Relaxed surfaces of HfZnGa8Ni10 (I4/m)

Miller indices refer to the conventional cell with roughly a = 9.2 Å, c = 5.8 Å. A slab's termination, or an adsorbate's site, needn't be the most stable one. Unless it was free, the lattice is the bulk crystal's, which may come from another functional.

A (312) slab with H added as an adsorbate (Ga32HHf4Ni40Zn4), relaxed in r2SCAN with the first 40 atoms held:
81
Lattice="7.1329 0 0 2.4557 16.7847 0 0 0 21.2968" pbc="T T F"
Ga 3.506 0.018 6.121
Ga 8.267 8.464 6.125
Ga 5.926 1.647 6.211
Ga 1.211 3.465 6.217
Ga 3.613 5.019 6.176
Hf 5.939 6.749 6.178
Ga 6.001 11.879 6.2
Ga 8.413 13.429 6.193
Ni 1.252 0.988 6.335
Ga 3.568 10.021 6.294
Zn 3.621 15.092 6.284
Ni 8.272 15.907 6.332
Ni 6.092 14.33 6.45
Ni 3.58 2.545 6.476
Ni 5.892 4.101 6.507
Ni 1.323 5.974 6.472
Ni 3.459 7.538 6.468
Ni 5.974 9.398 6.451
Ni 8.324 10.951 6.501
Ni 3.546 12.485 6.518
Hf 7.132 0.009 8.295
Ga 2.335 1.744 8.336
Ga 7.159 5.077 8.303
Ni 7.166 7.548 8.339
Ga 4.815 13.49 8.291
Ni 4.674 0.858 8.383
Ni 7.101 2.593 8.38
Ni 2.455 4.282 8.42
Ni 4.784 5.874 8.365
Zn 4.768 8.424 8.357
Ni 2.285 9.173 8.391
Ga 7.131 10.068 8.395
Ni 4.849 10.998 8.379
Ga 2.413 11.666 8.443
Ga 7.255 15.093 8.366
Ni 4.939 15.983 8.381
Ga 4.75 3.332 8.454
Ga 2.426 6.73 8.459
Ni 7.193 12.601 8.462
Ni 2.401 14.162 8.452
Ga 6.02 6.726 10.334
Ni 3.685 12.666 10.35
Ni 6.044 14.247 10.337
Ga 3.666 0.018 10.437
Ni 1.337 0.866 10.421
Zn 5.973 1.647 10.399
Ga 1.144 3.289 10.368
Ni 5.94 4.197 10.438
Ni 1.162 5.74 10.384
Ni 3.669 7.461 10.42
Ni 6.092 9.194 10.415
Ni 8.279 10.837 10.413
Ga 5.968 11.746 10.43
Ga 3.704 15.147 10.352
Ni 8.389 15.849 10.432
Ni 3.574 2.532 10.453
Ga 3.563 4.988 10.508
Ga 1.296 8.295 10.458
Hf 3.632 10.04 10.501
Ga 8.403 13.334 10.489
Ni 2.228 4.035 12.328
Ni 4.884 5.984 12.278
Ni 7.191 7.504 12.323
Ni 7.152 12.494 12.348
Ni 2.551 14.262 12.271
Ni 4.974 15.86 12.301
Ni 4.941 0.686 12.412
Ni 7.203 2.384 12.4
Ga 2.628 16.676 12.441
Ni 2.38 9.041 12.461
Ni 4.964 10.922 12.462
Zn 2.472 11.705 12.525
Hf 4.753 3.371 12.619
Ga 7.124 5.016 12.625
Ga 2.41 6.56 12.584
Ga 4.843 8.415 12.591
Ga 4.839 13.388 12.602
Ga 7.266 14.943 12.614
Ga 2.514 1.571 12.66
Ga 7.268 10.025 12.68
H 5.916 1.733 13.332

A (312) slab with H added as an adsorbate (Ga32HHf4Ni40Zn4), relaxed in r2SCAN with the first 40 atoms held:
81
Lattice="7.1329 0 0 2.4557 16.7847 0 0 0 21.2968" pbc="T T F"
Ga 3.506 0.018 6.121
Ga 8.267 8.464 6.125
Ga 5.926 1.647 6.211
Ga 1.211 3.465 6.217
Ga 3.613 5.019 6.176
Hf 5.939 6.749 6.178
Ga 6.001 11.879 6.2
Ga 8.413 13.429 6.193
Ni 1.252 0.988 6.335
Ga 3.568 10.021 6.294
Zn 3.621 15.092 6.284
Ni 8.272 15.907 6.332
Ni 6.092 14.33 6.45
Ni 3.58 2.545 6.476
Ni 5.892 4.101 6.507
Ni 1.323 5.974 6.472
Ni 3.459 7.538 6.468
Ni 5.974 9.398 6.451
Ni 8.324 10.951 6.501
Ni 3.546 12.485 6.518
Hf 7.132 0.009 8.295
Ga 2.335 1.744 8.336
Ga 7.159 5.077 8.303
Ni 7.166 7.548 8.339
Ga 4.815 13.49 8.291
Ni 4.674 0.858 8.383
Ni 7.101 2.593 8.38
Ni 2.455 4.282 8.42
Ni 4.784 5.874 8.365
Zn 4.768 8.424 8.357
Ni 2.285 9.173 8.391
Ga 7.131 10.068 8.395
Ni 4.849 10.998 8.379
Ga 2.413 11.666 8.443
Ga 7.255 15.093 8.366
Ni 4.939 15.983 8.381
Ga 4.75 3.332 8.454
Ga 2.426 6.73 8.459
Ni 7.193 12.601 8.462
Ni 2.401 14.162 8.452
Ni 3.687 12.678 10.335
Ni 6.027 14.22 10.335
Ni 1.363 0.894 10.412
Ga 1.27 3.348 10.358
Ni 6.007 4.135 10.441
Ga 3.636 4.951 10.442
Ni 1.196 5.776 10.398
Ga 5.98 6.673 10.389
Ni 3.644 7.435 10.431
Ni 6.068 9.164 10.408
Ni 8.272 10.849 10.422
Ga 5.957 11.727 10.431
Ga 3.671 15.173 10.351
Ni 8.361 15.821 10.424
Ga 6.08 16.748 10.387
Zn 6.033 1.599 10.459
Ni 3.641 2.477 10.474
Ga 1.267 8.329 10.463
Hf 3.623 10.044 10.492
Ga 8.401 13.336 10.512
Ni 4.77 0.567 12.337
Ni 7.426 2.544 12.323
Ni 7.119 7.508 12.326
Ni 7.106 12.48 12.349
Ni 2.543 14.361 12.276
Ni 4.89 15.864 12.292
Ni 2.452 4.184 12.403
Ni 4.729 5.864 12.375
Ga 0.07 0.047 12.5
Ga 2.319 6.708 12.515
Ni 2.369 9.148 12.472
Ni 4.918 10.915 12.467
Zn 2.459 11.763 12.51
Hf 4.924 3.186 12.626
Ga 7.147 5.032 12.605
Ga 4.797 8.385 12.584
Ga 4.792 13.395 12.609
Ga 7.209 14.911 12.61
Ga 2.539 1.578 12.68
Ga 7.219 10.025 12.678
H 3.756 4.825 13.322

A (312) slab with H added as an adsorbate (Ga32HHf4Ni40Zn4), relaxed in r2SCAN with the first 40 atoms held:
81
Lattice="7.1329 0 0 2.4557 16.7847 0 0 0 21.2968" pbc="T T F"
Ga 3.506 0.018 6.121
Ga 8.267 8.464 6.125
Ga 5.926 1.647 6.211
Ga 1.211 3.465 6.217
Ga 3.613 5.019 6.176
Hf 5.939 6.749 6.178
Ga 6.001 11.879 6.2
Ga 8.413 13.429 6.193
Ni 1.252 0.988 6.335
Ga 3.568 10.021 6.294
Zn 3.621 15.092 6.284
Ni 8.272 15.907 6.332
Ni 6.092 14.33 6.45
Ni 3.58 2.545 6.476
Ni 5.892 4.101 6.507
Ni 1.323 5.974 6.472
Ni 3.459 7.538 6.468
Ni 5.974 9.398 6.451
Ni 8.324 10.951 6.501
Ni 3.546 12.485 6.518
Hf 7.132 0.009 8.295
Ga 2.335 1.744 8.336
Ga 7.159 5.077 8.303
Ni 7.166 7.548 8.339
Ga 4.815 13.49 8.291
Ni 4.674 0.858 8.383
Ni 7.101 2.593 8.38
Ni 2.455 4.282 8.42
Ni 4.784 5.874 8.365
Zn 4.768 8.424 8.357
Ni 2.285 9.173 8.391
Ga 7.131 10.068 8.395
Ni 4.849 10.998 8.379
Ga 2.413 11.666 8.443
Ga 7.255 15.093 8.366
Ni 4.939 15.983 8.381
Ga 4.75 3.332 8.454
Ga 2.426 6.73 8.459
Ni 7.193 12.601 8.462
Ni 2.401 14.162 8.452
Ga 1.186 3.32 10.34
Ga 6.004 6.735 10.341
Ni 3.688 12.673 10.344
Ga 3.602 0.006 10.406
Ni 1.318 0.871 10.411
Zn 5.978 1.639 10.43
Ni 5.966 4.196 10.434
Ni 1.165 5.771 10.372
Ni 3.652 7.473 10.423
Ni 6.092 9.215 10.421
Ni 8.292 10.859 10.418
Ga 8.399 13.347 10.438
Ni 6.022 14.25 10.351
Ga 3.627 15.152 10.398
Ni 8.341 15.832 10.429
Ni 3.579 2.521 10.462
Ga 3.59 4.99 10.494
Ga 1.286 8.313 10.455
Hf 3.64 10.053 10.506
Ga 5.994 11.771 10.463
Ni 4.773 0.726 12.348
Ni 7.266 2.522 12.33
Ni 2.278 4.097 12.321
Ni 4.859 5.973 12.289
Ni 7.17 7.512 12.319
Ni 4.826 15.913 12.306
Ni 7.255 12.626 12.412
Ni 2.361 14.275 12.352
Ga 0.015 0.026 12.505
Ni 2.361 9.055 12.454
Ni 4.995 10.971 12.464
Zn 2.526 11.672 12.532
Hf 4.796 3.338 12.625
Ga 7.132 5.047 12.622
Ga 2.403 6.594 12.588
Ga 4.839 8.426 12.584
Ga 4.801 13.431 12.578
Ga 7.117 15.078 12.574
Ga 2.463 1.617 12.67
Ga 7.265 10.055 12.671
H 8.639 13.121 13.252

A (312) slab with CH3 added as an adsorbate (CGa32H3Hf4Ni40Zn4), relaxed in r2SCAN with the first 40 atoms held:
84
Lattice="7.1329 0 0 2.4557 16.7847 0 0 0 21.2968" pbc="T T F"
Ga 3.506 0.018 6.121
Ga 8.267 8.464 6.125
Ga 5.926 1.647 6.211
Ga 1.211 3.465 6.217
Ga 3.613 5.019 6.176
Hf 5.939 6.749 6.178
Ga 6.001 11.879 6.2
Ga 8.413 13.429 6.193
Ni 1.252 0.988 6.335
Ga 3.568 10.021 6.294
Zn 3.621 15.092 6.284
Ni 8.272 15.907 6.332
Ni 6.092 14.33 6.45
Ni 3.58 2.545 6.476
Ni 5.892 4.101 6.507
Ni 1.323 5.974 6.472
Ni 3.459 7.538 6.468
Ni 5.974 9.398 6.451
Ni 8.324 10.951 6.501
Ni 3.546 12.485 6.518
Hf 7.132 0.009 8.295
Ga 2.335 1.744 8.336
Ga 7.159 5.077 8.303
Ni 7.166 7.548 8.339
Ga 4.815 13.49 8.291
Ni 4.674 0.858 8.383
Ni 7.101 2.593 8.38
Ni 2.455 4.282 8.42
Ni 4.784 5.874 8.365
Zn 4.768 8.424 8.357
Ni 2.285 9.173 8.391
Ga 7.131 10.068 8.395
Ni 4.849 10.998 8.379
Ga 2.413 11.666 8.443
Ga 7.255 15.093 8.366
Ni 4.939 15.983 8.381
Ga 4.75 3.332 8.454
Ga 2.426 6.73 8.459
Ni 7.193 12.601 8.462
Ni 2.401 14.162 8.452
Ga 1.186 3.33 10.327
Ga 6.011 6.739 10.339
Ni 3.669 12.677 10.344
Ni 6.017 14.244 10.333
Ni 1.308 0.878 10.393
Zn 5.953 1.668 10.446
Ni 3.548 2.504 10.432
Ni 5.989 4.219 10.413
Ni 1.194 5.79 10.359
Ni 3.642 7.458 10.412
Ni 6.08 9.213 10.411
Ni 8.273 10.877 10.414
Ga 5.953 11.754 10.433
Ga 3.663 15.171 10.351
Ni 8.358 15.858 10.413
Ga 6.067 16.78 10.394
Ga 3.619 4.954 10.523
Ga 1.282 8.33 10.458
Hf 3.622 10.049 10.504
Ga 8.392 13.365 10.505
Ni 4.761 0.675 12.331
Ni 7.266 2.527 12.309
Ni 2.276 4.082 12.308
Ni 4.877 5.975 12.278
Ni 7.18 7.529 12.319
Ni 7.113 12.527 12.346
Ni 2.525 14.368 12.278
Ni 4.879 15.902 12.288
Ga 0.038 0.045 12.494
Ni 2.365 9.077 12.467
Ni 4.93 10.942 12.467
Zn 2.452 11.758 12.514
Ga 2.458 1.607 12.622
Ga 7.144 5.049 12.572
Ga 2.408 6.598 12.566
Ga 4.829 8.413 12.588
Ga 4.79 13.422 12.607
Ga 7.199 14.981 12.595
Ga 7.245 10.053 12.677
Hf 4.798 3.329 12.918
C 4.817 3.364 15.108
H 4.666 2.359 15.52
H 5.75 3.753 15.53
H 4.002 3.994 15.485

A (312) slab with CH3 added as an adsorbate (CGa32H3Hf4Ni40Zn4), relaxed in r2SCAN with the first 40 atoms held:
84
Lattice="7.1329 0 0 2.4557 16.7847 0 0 0 21.2968" pbc="T T F"
Ga 3.506 0.018 6.121
Ga 8.267 8.464 6.125
Ga 5.926 1.647 6.211
Ga 1.211 3.465 6.217
Ga 3.613 5.019 6.176
Hf 5.939 6.749 6.178
Ga 6.001 11.879 6.2
Ga 8.413 13.429 6.193
Ni 1.252 0.988 6.335
Ga 3.568 10.021 6.294
Zn 3.621 15.092 6.284
Ni 8.272 15.907 6.332
Ni 6.092 14.33 6.45
Ni 3.58 2.545 6.476
Ni 5.892 4.101 6.507
Ni 1.323 5.974 6.472
Ni 3.459 7.538 6.468
Ni 5.974 9.398 6.451
Ni 8.324 10.951 6.501
Ni 3.546 12.485 6.518
Hf 7.132 0.009 8.295
Ga 2.335 1.744 8.336
Ga 7.159 5.077 8.303
Ni 7.166 7.548 8.339
Ga 4.815 13.49 8.291
Ni 4.674 0.858 8.383
Ni 7.101 2.593 8.38
Ni 2.455 4.282 8.42
Ni 4.784 5.874 8.365
Zn 4.768 8.424 8.357
Ni 2.285 9.173 8.391
Ga 7.131 10.068 8.395
Ni 4.849 10.998 8.379
Ga 2.413 11.666 8.443
Ga 7.255 15.093 8.366
Ni 4.939 15.983 8.381
Ga 4.75 3.332 8.454
Ga 2.426 6.73 8.459
Ni 7.193 12.601 8.462
Ni 2.401 14.162 8.452
Ni 1.204 5.778 10.336
Ga 6.014 6.732 10.343
Ni 3.675 12.678 10.34
Ni 6.018 14.243 10.331
Ni 3.598 2.503 10.444
Ga 1.179 3.313 10.416
Ni 5.978 4.181 10.447
Ni 3.654 7.456 10.409
Ni 6.081 9.207 10.417
Ni 8.274 10.863 10.413
Ga 5.956 11.752 10.432
Ga 3.656 15.17 10.352
Ni 8.342 15.854 10.411
Ga 6.027 16.774 10.362
Ni 1.288 0.91 10.456
Zn 5.989 1.655 10.473
Ga 3.614 4.962 10.493
Ga 1.289 8.319 10.457
Hf 3.625 10.049 10.499
Ga 8.39 13.354 10.497
Ni 4.708 0.593 12.27
Ni 2.336 4.15 12.342
Ni 4.865 5.938 12.285
Ni 7.18 7.564 12.326
Ni 7.12 12.521 12.348
Ni 2.523 14.325 12.275
Ni 4.864 15.888 12.294
Ni 7.272 2.499 12.534
Ga 7.18 5.113 12.491
Ni 2.367 9.089 12.464
Ni 4.936 10.931 12.466
Zn 2.454 11.744 12.515
Ga 2.493 16.774 12.46
Ga 2.499 1.629 12.645
Ga 2.431 6.625 12.594
Ga 4.824 8.4 12.582
Ga 4.792 13.41 12.605
Ga 7.198 14.952 12.599
Hf 4.835 3.286 12.707
Ga 7.249 10.062 12.682
C 6.301 2.749 14.395
H 5.422 2.117 14.655
H 6.118 3.766 14.79
H 7.107 2.342 15.001
